Relaxed surfaces of Ge4Ru8Al3Si3 (P4mm)

Miller indices refer to the conventional cell with roughly a = 4.2 Å, c = 14.2 Å. A slab's termination, or an adsorbate's site, needn't be the most stable one. Unless it was free, the lattice is the bulk crystal's, which may come from another functional.

A (001) slab (3 Al, 4 Ge, 8 Ru and 3 Si atoms), relaxed in r2SCAN with the first 6 atoms held:
18
Lattice="4.1732 0 0 0 4.1732 0 0 0 26.202" pbc="T T F"
Ru 2.087 0 11.73
Ru 0 2.087 11.73
Si 0 0 13.101
Si 2.087 2.087 13.069
Ru 2.087 0 14.54
Ru 0 2.087 14.54
Ge 2.087 2.087 7.244
Ge 0 0 7.259
Ru 2.087 0 8.654
Ru 0 2.087 8.654
Al 0 0 10.178
Al 2.087 2.087 10.173
Al 0 0 15.995
Si 2.087 2.087 16.101
Ru 2.087 0 17.481
Ru 0 2.087 17.481
Ge 0 0 18.851
Ge 2.087 2.087 19.307
